Relaxed structures: TiW4Si10

The amount of Al in TiW4Si10 was varied, by putting it in place of one Si atom (site 5 of 5) in cells of 30 and 15 atoms. In each cell the atoms and the lattice relaxed.

TiW4Si10 (I4/mmm), relaxed in PBEsol (VASP):
{"group": "I4/mmm", "cell": {"a": 3.196, "c": 39.505}, "sites": [["Si", "4e", 0, 0, 0.0671], ["Si", "4e", 0, 0, 0.1337], ["Si", "4e", 0, 0, 0.2667], ["Si", "4e", 0, 0, 0.3327], ["Si", "4e", 0, 0, 0.4658], ["Ti", "2a", 0, 0, 0], ["W", "4e", 0, 0, 0.2005], ["W", "4e", 0, 0, 0.3986]]}

TiW4Si10 (I4/mmm), relaxed in rVV10+SOC (our DFT code):
{"group": "I4/mmm", "cell": {"a": 3.232, "c": 39.897}, "sites": [["Si", "4e", 0, 0, 0.067], ["Si", "4e", 0, 0, 0.1337], ["Si", "4e", 0, 0, 0.2667], ["Si", "4e", 0, 0, 0.3327], ["Si", "4e", 0, 0, 0.4658], ["Ti", "2a", 0, 0, 0], ["W", "4e", 0, 0, 0.2005], ["W", "4e", 0, 0, 0.3986]]}

TiW4Si10 (I4/mmm), relaxed in r2SCAN+SOC (our DFT code):
{"group": "I4/mmm", "cell": {"a": 3.204, "c": 39.462}, "sites": [["Si", "4e", 0, 0, 0.0674], ["Si", "4e", 0, 0, 0.1338], ["Si", "4e", 0, 0, 0.2667], ["Si", "4e", 0, 0, 0.3325], ["Si", "4e", 0, 0, 0.4654], ["Ti", "2a", 0, 0, 0], ["W", "4e", 0, 0, 0.2005], ["W", "4e", 0, 0, 0.3984]]}

TiW4Si10 (I4/mmm), relaxed in HSE06 (our DFT code):
{"group": "I4/mmm", "cell": {"a": 3.198, "c": 39.454}, "sites": [["Si", "4e", 0, 0, 0.0676], ["Si", "4e", 0, 0, 0.1338], ["Si", "4e", 0, 0, 0.2668], ["Si", "4e", 0, 0, 0.3324], ["Si", "4e", 0, 0, 0.4655], ["Ti", "2a", 0, 0, 0], ["W", "4e", 0, 0, 0.2005], ["W", "4e", 0, 0, 0.3985]]}

TiW4Si10 (I4/mmm), relaxed in rev-vdW-DF2 (CP2K):
{"group": "I4/mmm", "cell": {"a": 3.225, "c": 39.791}, "sites": [["Si", "4e", 0, 0, 0.0673], ["Si", "4e", 0, 0, 0.1337], ["Si", "4e", 0, 0, 0.2668], ["Si", "4e", 0, 0, 0.3325], ["Si", "4e", 0, 0, 0.4657], ["Ti", "2a", 0, 0, 0], ["W", "4e", 0, 0, 0.2005], ["W", "4e", 0, 0, 0.3985]]}

Al substituting for Si (site 5 of 5) in TiW4Si10 (I4/mmm), 5% Al, relaxed in r2SCAN (our DFT code):
30
Lattice="-3.2032 3.2032 0 -3.2032 -3.2032 0 1.6016 1.6016 19.8955" pbc="T T T"
Ti -3.203 0 0.06
Ti 0 0 0.06
Si -1.602 -1.602 1.436
Si -1.602 1.602 1.456
Si -3.203 0 2.732
Si 0 0 2.732
W -1.602 -1.602 4.075
W -1.602 1.602 4.077
Si -3.203 0 5.356
Si 0 0 5.356
Si -1.602 -1.602 6.687
Si -1.602 1.602 6.689
W -3.203 0 7.984
W 0 0 7.984
Si -1.602 -1.602 9.282
Si -1.602 1.602 9.282
Si -3.203 0 10.604
Si 0 0 10.604
W -1.602 -1.602 11.89
W -1.602 1.602 11.89
Si -3.203 0 13.202
Si 0 0 13.201
Si -1.602 -1.602 14.529
Si -1.602 1.602 14.529
W -3.203 0 15.804
W 0 0 15.795
Si -1.602 -1.602 17.148
Si -1.602 1.602 17.148
Si -3.203 0 18.485
Al 0 0 18.46

Al substituting for Si (site 5 of 5) in TiW4Si10 (I4/mmm), 5% Al, relaxed in PBEsol (VASP):
30
Lattice="-3.1961 3.1961 0 -3.1961 -3.1961 0 1.598 1.598 19.9031" pbc="T T T"
Ti -3.196 0 0.06
Ti 0 0 0.06
Si -1.598 -1.598 1.415
Si -1.598 1.598 1.433
Si -3.196 0 2.718
Si 0 0 2.718
W -1.598 -1.598 4.069
W -1.598 1.598 4.07
Si -3.196 0 5.351
Si 0 0 5.351
Si -1.598 -1.598 6.68
Si -1.598 1.598 6.682
W -3.196 0 7.985
W 0 0 7.984
Si -1.598 -1.598 9.286
Si -1.598 1.598 9.286
Si -3.196 0 10.607
Si 0 0 10.606
W -1.598 -1.598 11.898
W -1.598 1.598 11.898
Si -3.196 0 13.216
Si 0 0 13.214
Si -1.598 -1.598 14.541
Si -1.598 1.598 14.541
W -3.196 0 15.818
W 0 0 15.811
Si -1.598 -1.598 17.172
Si -1.598 1.598 17.172
Si -3.196 0 18.517
Al 0 0 18.485

Al substituting for Si (site 5 of 5) in TiW4Si10 (I4/mmm), 5% Al, relaxed in rVV10+SOC (our DFT code):
30
Lattice="-3.2314 3.2314 0 -3.2314 -3.2314 0 1.6157 1.6157 20.0965" pbc="T T T"
Ti -3.231 0 0.058
Ti 0 0 0.058
Si -1.616 -1.616 1.424
Si -1.616 1.616 1.446
Si -3.231 0 2.735
Si 0 0 2.735
W -1.616 -1.616 4.106
W -1.616 1.616 4.109
Si -3.231 0 5.403
Si 0 0 5.403
Si -1.616 -1.616 6.742
Si -1.616 1.616 6.743
W -3.231 0 8.062
W 0 0 8.061
Si -1.616 -1.616 9.378
Si -1.616 1.616 9.378
Si -3.231 0 10.708
Si 0 0 10.708
W -1.616 -1.616 12.015
W -1.616 1.616 12.015
Si -3.231 0 13.348
Si 0 0 13.345
Si -1.616 -1.616 14.683
Si -1.616 1.616 14.683
W -3.231 0 15.974
W 0 0 15.967
Si -1.616 -1.616 17.351
Si -1.616 1.616 17.351
Si -3.231 0 18.696
Al 0 0 18.667

Al substituting for Si (site 5 of 5) in TiW4Si10 (I4/mmm), 5% Al, relaxed in r2SCAN+SOC (our DFT code):
30
Lattice="-3.2032 3.2032 0 -3.2032 -3.2032 0 1.6016 1.6016 19.8871" pbc="T T T"
Ti -3.203 0 0.06
Ti 0 0 0.06
Si -1.602 -1.602 1.433
Si -1.602 1.602 1.454
Si -3.203 0 2.729
Si 0 0 2.729
W -1.602 -1.602 4.073
W -1.602 1.602 4.076
Si -3.203 0 5.354
Si 0 0 5.353
Si -1.602 -1.602 6.684
Si -1.602 1.602 6.685
W -3.203 0 7.981
W 0 0 7.98
Si -1.602 -1.602 9.278
Si -1.602 1.602 9.278
Si -3.203 0 10.599
Si 0 0 10.599
W -1.602 -1.602 11.885
W -1.602 1.602 11.885
Si -3.203 0 13.197
Si 0 0 13.195
Si -1.602 -1.602 14.523
Si -1.602 1.602 14.523
W -3.203 0 15.797
W 0 0 15.788
Si -1.602 -1.602 17.143
Si -1.602 1.602 17.144
Si -3.203 0 18.48
Al 0 0 18.454

Al substituting for Si (site 5 of 5) in TiW4Si10 (I4/mmm), 5% Al, relaxed in HSE06 (our DFT code):
30
Lattice="-3.1972 3.1972 0 -3.1972 -3.1972 0 1.5986 1.5986 19.8888" pbc="T T T"
Ti -3.197 0 0.061
Ti 0 0 0.061
Si -1.599 -1.599 1.442
Si -1.599 1.599 1.454
Si -3.197 0 2.737
Si 0 0 2.737
W -1.599 -1.599 4.074
W -1.599 1.599 4.075
Si -3.197 0 5.354
Si 0 0 5.354
Si -1.599 -1.599 6.688
Si -1.599 1.599 6.689
W -3.197 0 7.982
W 0 0 7.981
Si -1.599 -1.599 9.277
Si -1.599 1.599 9.278
Si -3.197 0 10.603
Si 0 0 10.602
W -1.599 -1.599 11.886
W -1.599 1.599 11.886
Si -3.197 0 13.196
Si 0 0 13.193
Si -1.599 -1.599 14.524
Si -1.599 1.599 14.524
W -3.197 0 15.798
W 0 0 15.789
Si -1.599 -1.599 17.132
Si -1.599 1.599 17.132
Al 0 0 18.449
Si -3.197 0 18.484

Al substituting for Si (site 5 of 5) in TiW4Si10 (I4/mmm), 10% Al, relaxed in r2SCAN (our DFT code):
15
Lattice="0 -3.2013 0 -3.2013 0 0 1.6006 -1.6006 -20.0815" pbc="T T T"
Ti -1.601 -1.601 -19.953
Si 0 -3.201 -18.556
Si -1.601 -1.601 -17.278
W 0 -3.201 -15.929
Si -1.601 -1.601 -14.649
Si 0 -3.201 -13.317
W -1.601 -1.601 -12.019
Si 0 -3.201 -10.719
Si -1.601 -1.601 -9.396
W 0 -3.201 -8.11
Si -1.601 -1.601 -6.791
Si 0 -3.201 -5.46
W -1.601 -1.601 -4.198
Si 0 -3.201 -2.826
Al -1.601 -1.601 -1.452

Al substituting for Si (site 5 of 5) in TiW4Si10 (I4/mmm), 10% Al, relaxed in PBEsol (VASP):
15
Lattice="0 -3.1946 0 -3.1946 0 0 1.5973 -1.5973 -20.0891" pbc="T T T"
Ti -1.597 -1.597 -19.959
Si 0 -3.195 -18.582
Si -1.597 -1.597 -17.299
W 0 -3.195 -15.943
Si -1.597 -1.597 -14.662
Si 0 -3.195 -13.329
W -1.597 -1.597 -12.026
Si 0 -3.195 -10.722
Si -1.597 -1.597 -9.4
W 0 -3.195 -8.11
Si -1.597 -1.597 -6.787
Si 0 -3.195 -5.456
W -1.597 -1.597 -4.191
Si 0 -3.195 -2.811
Al -1.597 -1.597 -1.434

Al substituting for Si (site 5 of 5) in TiW4Si10 (I4/mmm), 10% Al, relaxed in rVV10+SOC (our DFT code):
15
Lattice="0 -3.2296 0 -3.2296 0 0 1.6148 -1.6148 -20.2753" pbc="T T T"
Ti -1.615 -1.615 -20.152
Si 0 -3.23 -18.761
Si -1.615 -1.615 -17.473
W 0 -3.23 -16.095
Si -1.615 -1.615 -14.801
Si 0 -3.23 -13.458
W -1.615 -1.615 -12.138
Si 0 -3.23 -10.82
Si -1.615 -1.615 -9.489
W 0 -3.23 -8.183
Si -1.615 -1.615 -6.844
Si 0 -3.23 -5.503
W -1.615 -1.615 -4.225
Si 0 -3.23 -2.816
Al -1.615 -1.615 -1.444

Al substituting for Si (site 5 of 5) in TiW4Si10 (I4/mmm), 10% Al, relaxed in r2SCAN+SOC (our DFT code):
15
Lattice="0 -3.2011 0 -3.2011 0 0 1.6005 -1.6005 -20.0755" pbc="T T T"
Ti -1.601 -1.601 -19.948
Si 0 -3.201 -18.551
Si -1.601 -1.601 -17.275
W 0 -3.201 -15.923
Si -1.601 -1.601 -14.645
Si 0 -3.201 -13.313
W -1.601 -1.601 -12.015
Si 0 -3.201 -10.715
Si -1.601 -1.601 -9.393
W 0 -3.201 -8.108
Si -1.601 -1.601 -6.789
Si 0 -3.201 -5.458
W -1.601 -1.601 -4.198
Si 0 -3.201 -2.822
Al -1.601 -1.601 -1.451

Al substituting for Si (site 5 of 5) in TiW4Si10 (I4/mmm), 10% Al, relaxed in HSE06 (our DFT code):
15
Lattice="0 -3.1952 0 -3.1952 0 0 1.5976 -1.5976 -20.0868" pbc="T T T"
Ti -1.598 -1.598 -19.956
Si 0 -3.195 -18.552
Si -1.598 -1.598 -17.271
W 0 -3.195 -15.93
Si -1.598 -1.598 -14.649
Si 0 -3.195 -13.314
W -1.598 -1.598 -12.021
Si 0 -3.195 -10.722
Si -1.598 -1.598 -9.396
W 0 -3.195 -8.115
Si -1.598 -1.598 -6.798
Si 0 -3.195 -5.465
W -1.598 -1.598 -4.203
Si 0 -3.195 -2.845
Al -1.598 -1.598 -1.456

Al substituting for Si (site 5 of 5) in TiW4Si10 (I4/mmm), 10% Al, relaxed in rev-vdW-DF2 (CP2K):
15
Lattice="0 -3.2226 0 -3.2226 0 0 1.6113 -1.6113 -20.216" pbc="T T T"
Ti -1.611 -1.611 -20.091
Si 0 -3.223 -18.707
Si -1.611 -1.611 -17.408
W 0 -3.223 -16.043
Si -1.611 -1.611 -14.759
Si 0 -3.223 -13.412
W -1.611 -1.611 -12.101
Si 0 -3.223 -10.793
Si -1.611 -1.611 -9.456
W 0 -3.223 -8.161
Si -1.611 -1.611 -6.83
Si 0 -3.223 -5.483
W -1.611 -1.611 -4.216
Si 0 -3.223 -2.821
Al -1.611 -1.611 -1.448
